Relaxed structures: amorphous Sb35Ge17Se48

A learned potential made each cell by melting and quenching, and DFT then relaxed it at 0 K.

A cell of the glass, with its volume free (Ge17Sb34Se47), relaxed in r2SCAN+rVV10:
98
Lattice="14.3624 0 0 0 14.3624 0 0 0 14.3624" pbc="T T T"
Se 3.07 1.236 0.02
Ge 3.901 8.893 0.004
Se 8.361 5.059 0.2
Sb 0.766 11.673 0.202
Se 7.239 9.124 0.299
Se 1.582 8.413 0.424
Sb 9.534 12.3 0.412
Sb 3.69 12.146 0.548
Se 12.486 7.343 0.618
Ge 9.145 7.435 0.681
Se 14.199 14.041 1.003
Ge 13.629 5.473 1.466
Se 5.665 1.89 1.674
Se 4.218 5.822 1.722
Ge 1.83 0.568 1.913
Se 12 3.802 2.002
Se 4.145 10.056 2.087
Se 10.27 9.553 2.719
Sb 0.048 10.498 2.826
Se 11.17 13.203 2.771
Ge 11.73 7.665 2.902
Se 1.29 2.562 3.041
Se 8.996 1.619 3.226
Se 2.997 13.316 3.179
Se 6.97 12.686 3.297
Ge 6.827 0.685 3.362
Se 0.559 6.131 3.355
Sb 10.485 5.273 3.491
Sb 5.573 7.072 3.544
Ge 11.906 11.094 3.639
Sb 4.589 3.177 3.67
Se 6.823 4.674 3.965
Ge 13.835 8.178 4.15
Ge 1.001 12.476 4.536
Sb 10.232 0.065 4.919
Sb 14.177 1.599 4.983
Se 3.483 6.919 5.05
Se 5.542 1.333 5.259
Se 2.459 10.705 5.582
Sb 7.96 12.798 5.709
Ge 9.156 10.261 5.866
Se 11.547 11.248 5.993
Sb 11.882 4.972 6.053
Se 1.818 0.56 6.235
Sb 0.329 4.205 6.235
Sb 4.502 12.221 6.348
Ge 7.008 4.569 6.4
Se 7.945 6.751 6.611
Sb 11.638 7.796 6.71
Se 8.292 2.651 6.907
Sb 0.207 7.74 6.888
Se 5.755 10.004 6.934
Se 4.88 4.305 7.442
Sb 4.394 6.901 7.524
Sb 0.476 10.565 7.52
Sb 10.135 4.062 8.205
Se 9.139 10.348 8.411
Se 12.176 0.061 8.471
Sb 2.249 2.048 8.556
Se 14.264 3.228 8.614
Se 5.15 0.63 8.738
Sb 1.173 13.754 8.962
Sb 1.861 6.814 9.14
Ge 6.788 10.533 9.092
Sb 3.868 12.677 9.121
Sb 8.157 6.366 9.305
Ge 11.063 1.863 9.512
Sb 10.662 7.876 9.496
Sb 2.419 9.623 9.501
Se 12.153 5.602 9.777
Se 12.792 10.586 9.766
Sb 10.967 12.649 10.118
Se 9.005 0.764 10.211
Ge 7.093 12.966 10.416
Sb 6.321 8.29 10.542
Ge 4.877 1.349 10.999
Se 6.186 3.302 11.145
Se 2.748 2.481 11.316
Se 12.349 2.287 11.495
Sb 0.347 10.076 11.522
Se 14.049 7.502 11.631
Se 1.557 13.206 11.684
Sb 8.989 4.887 12.085
Se 3.337 6.054 12.117
Se 8.56 11.615 12.065
Sb 11.866 4.762 12.231
Se 5.609 13.878 12.288
Sb 8.147 2.12 12.378
Ge 8.013 9.237 12.418
Sb 12.266 13.531 12.616
Se 4.07 10.545 12.7
Sb 0.99 1.09 12.827
Se 10.086 8.108 12.812
Ge 1.338 6.736 13.161
Sb 5.279 6.711 13.795
Se 10.307 0.271 13.913
Se 11.755 11.281 13.935
Se 0.767 4.64 14.196

A cell of the glass, with its volume free (Ge17Sb36Se49), relaxed in r2SCAN+rVV10:
102
Lattice="14.6123 0 0 0 14.6123 0 0 0 14.6123" pbc="T T T"
Ge 3.571 9.009 0.046
Sb 2.898 1.679 0.533
Se 7.636 9.831 0.611
Sb 14.313 13.187 0.726
Se 8.799 3.121 0.805
Se 1.99 10.606 0.908
Se 14.072 1.168 0.981
Se 5.476 1.561 1.139
Se 12.627 4.356 1.42
Se 4.667 7.494 1.523
Sb 8.428 13.941 1.469
Sb 9.637 11.239 1.559
Se 0.447 7.031 1.837
Sb 7.835 5.401 1.887
Se 12.825 10.199 1.952
Se 2.298 3.561 2.223
Ge 0.42 9.365 2.203
Ge 10.598 3.464 2.298
Se 6.39 12.673 2.462
Se 2.688 13.945 2.506
Ge 11.54 8.019 2.589
Sb 7.048 8.446 2.782
Ge 4.976 14.541 2.785
Ge 13.382 1.306 3.249
Se 11.001 1.389 3.448
Sb 3.54 5.977 3.729
Se 9.673 5.093 3.762
Sb 5.973 4.466 3.949
Se 9.575 9.14 3.869
Se 5.53 10.046 4.167
Se 14.102 3.314 4.335
Ge 1.901 2.613 4.424
Sb 0.533 6.965 4.464
Se 1.121 9.506 4.483
Se 14.089 14.095 4.562
Se 12.565 7.096 4.744
Ge 1.914 0.015 4.808
Se 5.125 0.889 4.936
Sb 6.923 6.714 5.609
Sb 4.406 8.083 5.587
Ge 7.399 0.306 5.866
Se 2.932 4.187 5.883
Se 11.835 10.348 6.124
Sb 11.874 3.298 6.232
Se 7.594 12.403 6.338
Ge 9.376 9.619 6.415
Sb 3.529 12.067 6.552
Sb 7.233 3.234 6.815
Se 10.063 7.154 6.919
Se 10.86 14.064 7.056
Ge 12.433 7.976 7.167
Sb 3.59 0.257 7.413
Sb 12.944 0.875 7.526
Se 13.439 4.924 7.508
Sb 5.811 10.542 7.573
Se 9.584 3.097 8.027
Se 1.125 8.46 7.973
Ge 3.16 7.001 8.087
Sb 6.579 5.654 8.28
Sb 11.965 11.837 8.287
Sb 6.287 0.966 8.36
Sb 1.692 11.74 8.764
Sb 8.285 13.127 8.805
Sb 9.424 5.647 9.08
Se 9.73 10.919 9.169
Se 4.597 8.612 9.501
Se 2.159 14.154 9.651
Se 12.133 2.207 9.785
Sb 14.529 3.652 9.841
Se 6.195 11.86 9.799
Se 2.266 5.658 10.063
Ge 0.607 7.391 10.062
Se 12.825 9.739 10.161
Sb 12.981 5.978 10.45
Se 5.306 3.634 10.55
Se 9.041 8.092 10.919
Sb 3.165 10.284 10.858
Sb 14.021 13.208 11.335
Sb 3.214 2.343 11.436
Sb 4.906 14.525 11.38
Se 8.8 4.187 11.611
Ge 13.048 1.064 11.735
Sb 11.458 8.57 11.983
Se 7.296 0.807 12.099
Sb 0.893 9.02 12.162
Se 8.522 12.039 12.166
Ge 8.613 6.364 12.548
Se 14.371 2.794 12.605
Sb 6.359 3.812 12.899
Se 13.776 6.215 13.01
Sb 5.253 10.339 12.968
Se 11.16 0.535 13.136
Se 6.376 6.475 13.21
Se 1.218 13.452 13.181
Se 2.516 7.364 13.315
Ge 12.338 13.082 13.433
Sb 10.529 11.137 13.451
Se 3.413 3.814 13.591
Sb 11.797 4.615 13.603
Ge 7.358 13.587 13.651
Sb 4.75 12.997 13.9
Se 10.184 6.685 14.304

A cell of the glass, with its volume free (Ge17Sb34Se47), relaxed in r2SCAN+rVV10:
98
Lattice="14.2858 0 0 0 14.2858 0 0 0 14.2858" pbc="T T T"
Se 13.584 7.401 0.143
Sb 7.128 4.303 0.212
Ge 8.288 8.505 0.204
Se 0.249 2.076 0.336
Sb 9.326 12.408 0.257
Se 9.735 4.083 0.443
Sb 1.866 5.691 0.738
Sb 0.405 9.562 1.096
Se 3.86 4.062 1.257
Se 6.898 6.785 1.304
Ge 4.888 13.24 1.289
Se 3.005 0.257 1.647
Sb 13 13.988 1.587
Sb 11.502 6.813 1.667
Se 4.502 10.965 1.917
Ge 9.04 2.149 2.132
Se 9.192 9.337 2.227
Se 12.501 4.515 2.345
Se 6.974 13.886 2.292
Se 11.668 11.903 2.556
Ge 0.388 5.264 2.929
Se 1.984 8.622 2.911
Ge 3.655 2.539 3.186
Ge 8.541 7.099 3.293
Se 1.067 12.278 3.323
Se 11.236 1.402 3.384
Se 12.228 8.259 3.679
Se 1.191 3.159 3.863
Se 8.235 3.727 3.891
Sb 4.497 6.555 3.883
Sb 6.986 11.774 3.879
Ge 2.997 10.792 3.961
Ge 10.92 13.46 4.22
Se 6.595 8.001 4.746
Sb 0.118 7.243 4.798
Se 5 4.261 5.034
Sb 10.4 4.246 5.261
Sb 14.109 11.403 5.443
Se 8.963 12.862 5.376
Sb 1.798 0.337 5.736
Se 5.342 12.696 5.681
Sb 6.298 0.868 5.877
Se 3.014 7.19 5.876
Se 12.64 13.547 5.863
Ge 0.962 3.823 6.275
Se 13.4 5.287 6.486
Sb 9.708 6.859 6.521
Se 9.957 2.219 6.862
Sb 3.421 4.728 7.117
Ge 7.035 7.168 7.131
Se 1.614 12.424 7.07
Sb 3.899 1.639 7.23
Se 0.225 1.806 7.271
Se 11.504 9.82 7.569
Se 0.688 8.91 8.004
Se 7.692 9.581 8.014
Sb 7.144 3.833 8.361
Sb 10.846 12.217 8.471
Sb 7.237 0.967 8.666
Sb 11.49 2.904 8.848
Se 4.432 8.261 8.918
Sb 5.546 10.648 9.13
Sb 10.534 6.816 9.274
Ge 13.194 9.901 9.253
Se 1.424 4.657 9.552
Se 13.222 12.29 9.617
Sb 4.525 0.335 9.664
Ge 2.284 8.82 9.787
Se 10.627 0.83 10.159
Sb 9.279 4.425 10.249
Sb 5.156 4.69 10.26
Se 2.208 11.107 10.428
Sb 13.619 6.479 10.514
Sb 8.591 8.511 10.589
Ge 9.666 11.011 10.635
Se 7.838 12.609 10.621
Se 0.447 1.067 10.898
Ge 1.774 3.023 11.249
Se 12.885 8.977 11.369
Sb 2.024 6.794 11.545
Sb 4.346 2.367 11.699
Sb 5.567 9.227 11.7
Sb 7.099 5.805 12.055
Ge 12.302 13.516 12.055
Sb 10.253 2.54 12.38
Se 12.755 4.827 12.375
Se 7.73 1.732 12.512
Sb 3.373 10.969 12.749
Se 10.918 11.313 12.702
Ge 7.69 13.638 12.795
Se 9.868 7.706 12.962
Sb 1.609 0.279 13.223
Ge 0.615 4.027 13.241
Se 5.324 13.407 13.19
Se 2.255 8.779 13.59
Se 7.003 10.323 13.729
Se 14.179 12.603 13.752
Se 10.917 0.299 14.257

A cell of the glass, with its volume free (Ge17Sb36Se49), relaxed in r2SCAN+rVV10:
102
Lattice="14.552 0 0 0 14.552 0 0 0 14.552" pbc="T T T"
Sb 12.325 8.765 0.114
Ge 3.667 4.384 0.15
Se 6.823 14.509 0.57
Se 11.215 14.432 0.743
Se 13.247 11.106 0.809
Sb 7.435 7.222 0.94
Se 9.139 9.258 1.106
Se 0.686 14.095 1.116
Se 5.869 4.213 1.158
Ge 4.533 0.191 1.453
Sb 2.258 8.575 1.756
Ge 13.171 0.215 2.089
Se 2.416 3.664 2.109
Sb 8.759 12.26 2.11
Sb 10.49 2.87 2.171
Sb 0.027 6.762 2.168
Se 13.139 2.594 2.275
Ge 7.44 1.466 2.386
Se 4.205 12.467 2.479
Se 4.321 7.445 2.825
Sb 10.736 5.687 2.947
Sb 6.278 10.949 2.913
Ge 4.594 3.629 3.102
Se 5.221 1.41 3.713
Se 1.426 10.04 3.805
Sb 13.659 8.901 3.946
Se 10.051 10.83 3.932
Sb 8.04 5.331 3.951
Se 13.173 13.379 3.992
Se 8.434 14.206 4.011
Sb 1.017 5.435 4.523
Ge 3.382 6.619 4.843
Se 10.492 2.362 5.018
Ge 6.854 12.565 5.045
Sb 12.255 4.32 5.06
Se 4.774 4.669 5.234
Sb 1.028 1.74 5.3
Sb 7.928 7.924 5.282
Se 10.489 7.831 5.714
Ge 10.484 12.472 5.714
Se 4.912 9.985 5.846
Se 14.123 7.198 5.959
Sb 13.085 0.449 6.066
Sb 3.29 12.149 6.118
Sb 8.654 3.909 6.38
Se 5.264 13.792 6.379
Ge 3.587 8.244 6.735
Se 8.265 11.583 6.784
Ge 1.904 14.394 7.091
Sb 10.814 5.66 7.176
Sb 1.134 9.257 7.321
Se 11.676 10.852 7.283
Se 14.378 13.169 7.436
Ge 0.95 2.892 7.664
Se 2.011 4.993 7.859
Sb 7.527 6.622 7.867
Se 9.401 0.458 8.044
Se 13.276 2.805 8.608
Se 2.371 11.435 8.598
Sb 7.632 13.211 8.784
Ge 14.474 5.931 8.937
Sb 4.968 7.475 8.988
Se 2.068 1.338 9.2
Se 5.094 3.695 9.191
Sb 11.96 8.4 9.16
Sb 8.995 8.734 9.261
Sb 11.577 12.379 9.372
Se 5.99 9.866 9.481
Se 1.051 8.071 9.58
Se 9.169 3.897 9.925
Sb 14.126 0.809 10.203
Ge 9.319 1.515 10.184
Ge 4.06 10.96 10.279
Se 9.183 11.99 10.457
Ge 6.903 3.477 10.63
Se 12.451 10.406 10.849
Se 4.834 13.15 10.805
Se 11.76 6.604 11.093
Se 0.662 5.055 11.182
Se 7.262 1.213 11.352
Sb 3.903 5.063 11.367
Se 11.182 0.896 11.472
Se 1.131 13.051 11.91
Sb 8.713 7.777 11.995
Se 2.937 9.762 11.955
Sb 11.923 3.457 12.27
Se 6.423 5.089 12.312
Ge 13.752 6.437 12.416
Sb 14.504 2.225 12.72
Se 3.519 2.899 12.863
Sb 3.454 13.738 12.88
Sb 6.055 8.25 13.091
Se 14.451 8.565 13.128
Sb 10.082 9.966 13.222
Ge 14.27 14.245 13.478
Sb 12.11 12.662 13.618
Se 3.153 6.47 13.861
Se 9.707 3.513 13.966
Se 6.104 10.677 14.148
Sb 3.507 11.09 14.145
Se 13.034 5.119 14.215
Sb 9.903 6.119 14.237

A cell of the glass, with its volume free (Ge17Sb34Se47), relaxed in r2SCAN+rVV10:
98
Lattice="14.2677 0 0 0 14.2677 0 0 0 14.2677" pbc="T T T"
Se 4.077 6.671 0.223
Sb 8.757 8.305 0.2
Sb 11.201 0.066 0.301
Ge 13.622 5.804 0.381
Sb 2.117 4.061 0.507
Se 0.999 11.669 0.562
Se 6.743 9.866 0.727
Se 0.994 1.697 0.899
Sb 12.647 2.511 1.049
Sb 3.33 10.728 0.995
Se 5.244 13.787 1.087
Se 9.64 2.873 1.4
Se 7.615 6.372 1.512
Sb 14.164 9.489 1.793
Ge 9.134 11.894 2.021
Se 5.909 3.212 2.187
Sb 9.895 5.276 2.279
Sb 4.571 7.722 2.541
Se 11.32 12.966 2.531
Se 10.195 9.616 2.645
Ge 3.704 3.824 2.73
Se 13.242 6.912 2.687
Se 2.293 9.201 3.005
Sb 6.311 0.795 3.07
Se 2.526 13.305 3.21
Sb 6.094 10.576 3.856
Se 13.455 0.707 4.102
Se 4.111 5.795 4.095
Se 7.865 12.416 4.23
Sb 0.55 5.622 4.331
Se 2.748 2.559 4.543
Se 8.123 4.796 4.761
Se 13.871 11.145 4.836
Ge 0.741 13.248 4.776
Sb 4.038 0.333 4.895
Sb 8.934 2.254 4.86
Se 12.764 4.141 4.872
Ge 9.581 9.085 4.866
Se 11.075 7.238 5.09
Ge 11.344 0.158 5.324
Se 7.273 8.662 5.294
Se 4.381 11.063 5.793
Se 0.375 7.709 5.898
Ge 14.079 2.387 6.033
Ge 12.101 12.096 6.228
Ge 9.824 5.639 6.314
Se 10.24 10.587 6.645
Se 7.317 1.505 6.773
Ge 10.311 3.233 6.964
Sb 6.098 12.561 7.03
Se 1.432 13.815 6.979
Sb 4.198 4.402 7.078
Se 12.07 1.623 7.458
Se 1.468 4.517 7.457
Se 4.094 7.042 7.531
Ge 1.75 6.879 7.643
Sb 1.203 11.281 7.795
Se 8.873 7.02 7.964
Sb 6.963 5.237 8.445
Sb 7.32 10.388 8.514
Se 13.016 11.726 8.466
Sb 8.433 2.822 8.825
Sb 12.684 8.245 8.905
Se 4.531 13.545 8.862
Se 4.804 3.115 9.211
Sb 12.546 5.317 9.4
Se 1.002 8.047 9.568
Se 5.007 9.712 9.63
Sb 10.214 13.209 9.668
Se 7.771 12.481 10.08
Ge 3.962 11.8 10.334
Se 1.607 11.603 10.367
Sb 1.585 1.002 10.479
Se 10.169 5.196 10.466
Sb 2.356 3.798 10.687
Sb 13.027 0.933 10.946
Ge 6.837 5.501 11.145
Se 4.572 6.314 11.245
Se 11.74 9.099 11.177
Se 9.799 0.745 11.509
Ge 11.378 11.501 11.489
Se 7.846 7.747 11.72
Sb 7.208 1.275 11.839
Sb 14.084 5.019 11.843
Ge 5.474 8.479 11.972
Ge 10.423 4.13 12.588
Se 4.411 12.34 12.567
Ge 12.624 2.958 12.667
Sb 7.279 11.385 12.806
Sb 13.213 13.055 12.827
Sb 4.005 2.908 12.906
Sb 2.494 0.4 13.175
Sb 7.796 3.805 13.196
Sb 2.87 8.646 13.26
Se 9.96 11.161 13.395
Se 0.223 8.154 13.809
Se 11.059 6.083 14.065
Sb 7.61 13.902 14.256

A cell of the glass, with its volume free (Ge17Sb36Se49), relaxed in r2SCAN+rVV10:
102
Lattice="14.4886 0 0 0 14.4886 0 0 0 14.4886" pbc="T T T"
Se 12.439 9.105 0.627
Se 7.087 4.782 0.786
Sb 11.618 0.874 1.022
Sb 1.975 1.497 0.982
Sb 1.861 11.067 1.119
Se 3.978 9.601 1.317
Sb 13.115 12.893 1.497
Sb 9.229 6.806 1.646
Se 4.818 13.652 1.647
Se 2.653 4.734 1.704
Ge 0.258 8.898 1.655
Ge 8.753 12.361 1.849
Se 10.727 4.767 2.214
Sb 0.144 5.185 2.285
Sb 8.025 0.422 2.489
Sb 14.204 2.25 2.598
Ge 10.969 8.934 2.605
Se 7.211 10.733 2.7
Ge 8.376 4.008 2.924
Ge 3.146 0.14 3.142
Sb 10.945 11.613 3.078
Se 10.463 0.806 3.342
Se 4.922 2.748 3.419
Se 1.81 12.258 3.485
Ge 5.685 12.408 3.465
Se 7.765 6.332 3.723
Sb 4.303 8.929 3.794
Se 1.87 8.074 3.905
Sb 4.084 5.084 4.241
Se 12.492 8.243 4.378
Se 7.09 13.917 4.763
Sb 1.289 1.872 5.048
Sb 3.749 11.468 5.07
Sb 12.467 4.011 5.275
Sb 6.427 2.282 5.548
Se 1.86 4.423 5.473
Se 13.298 12.492 5.528
Se 10.213 3.029 5.912
Sb 10.809 11.938 5.91
Ge 11.315 9.234 6.205
Sb 1.075 7.504 6.386
Se 5.616 4.713 6.608
Se 9.4 7.848 6.687
Se 13.824 2.263 6.789
Se 4.532 1.13 6.923
Se 7.39 11.077 6.874
Se 3.574 7.574 7.044
Se 12.399 5.874 7.082
Sb 11.236 0.828 7.197
Se 1.766 13.696 7.207
Se 0.585 9.885 7.524
Se 8.521 0.711 7.702
Sb 13.821 13.168 7.991
Sb 3.919 3.399 8.137
Ge 12.878 9.209 8.156
Ge 8.29 9.293 8.226
Sb 7.111 13.122 8.495
Sb 8.641 4.551 8.565
Ge 11.28 4.661 8.83
Se 0.783 5.817 8.944
Se 12.087 11.205 9.236
Se 6.571 7.931 9.252
Sb 3.191 6.702 9.499
Sb 2.709 14.222 9.643
Sb 11.862 2.174 9.658
Ge 13.55 7.365 9.785
Se 5.703 2.73 9.939
Ge 9.833 10.354 9.867
Sb 2.281 9.407 10.245
Se 4.494 12.175 10.214
Sb 9.042 2.258 10.321
Se 8.735 12.404 10.445
Se 0.783 1.86 10.705
Sb 8.143 6.321 10.727
Se 11.886 6.009 10.773
Se 1.035 12.68 10.856
Sb 5.873 4.756 11.586
Se 0.154 8.587 11.631
Se 10.39 8.993 11.727
Sb 6.073 10.063 11.841
Se 12.207 13.944 11.913
Sb 6.037 14.048 11.851
Sb 0.158 4.325 11.98
Ge 14.088 0.824 12.478
Se 2.721 4.42 12.52
Se 3.699 9.078 12.469
Ge 3.014 12.469 12.508
Se 3.732 0.409 12.581
Se 9.81 3.616 12.621
Sb 9.77 0.418 13.169
Ge 7.534 3.527 13.312
Se 13.366 2.758 13.636
Se 6.961 8.38 13.617
Sb 12.317 11.548 13.581
Se 6.102 12.076 13.582
Sb 9.385 11.985 13.783
Se 7.09 1.219 13.941
Ge 9.214 9.214 13.869
Sb 3.371 6.356 14.14
Ge 1.008 7.659 14.137
Se 0.78 14.02 14.151
Se 13.862 5.871 14.304
